Relaxed crystal structures

BiGa2O6 (P42/mnm), relaxed in r2SCAN:
{"group": "P4_2/mnm", "cell": {"a": 4.677, "c": 9.292}, "sites": [["Bi", "2a", 0, 0, 0], ["Ga", "4e", 0, 0, 0.3355], ["O", "4f", 0.3151, 0.3151, 0], ["O", "8j", 0.2993, 0.2993, 0.3233]]}

CsBiO3 (Pm-3m), relaxed in r2SCAN:
{"group": "Pm-3m", "cell": {"a": 4.335}, "sites": [["Cs", "1b", 0.5, 0.5, 0.5], ["Bi", "1a", 0, 0, 0], ["O", "3d", 0.5, 0, 0]]}

KBiO3 (Pm-3m), relaxed in r2SCAN:
{"group": "Pm-3m", "cell": {"a": 4.196}, "sites": [["K", "1b", 0.5, 0.5, 0.5], ["Bi", "1a", 0, 0, 0], ["O", "3d", 0.5, 0, 0]]}

Rb3Bi4O12 (Im-3m), relaxed in r2SCAN:
{"group": "Im-3m", "cell": {"a": 8.446}, "sites": [["Rb", "6b", 0, 0.5, 0.5], ["Bi", "8c", 0.25, 0.25, 0.25], ["O", "24h", 0, 0.2548, 0.2548]]}

BiO2F (P4/mmm), relaxed in r2SCAN:
{"group": "P4/mmm", "cell": {"a": 4.065, "c": 4.357}, "sites": [["Bi", "1a", 0, 0, 0], ["O", "2f", 0, 0.5, 0], ["F", "1b", 0, 0, 0.5]]}

RbBiO3 (Pn-3), relaxed in r2SCAN:
{"group": "Pn-3", "origin": 2, "cell": {"a": 10.188}, "sites": [["Rb", "4b", 0, 0, 0], ["Rb", "8e", 0.4017, 0.4017, 0.4017], ["Bi", "12g", 0.408, 0.75, 0.25], ["O", "12f", 0.6121, 0.25, 0.25], ["O", "24h", 0.5927, 0.255, 0.5392]]}
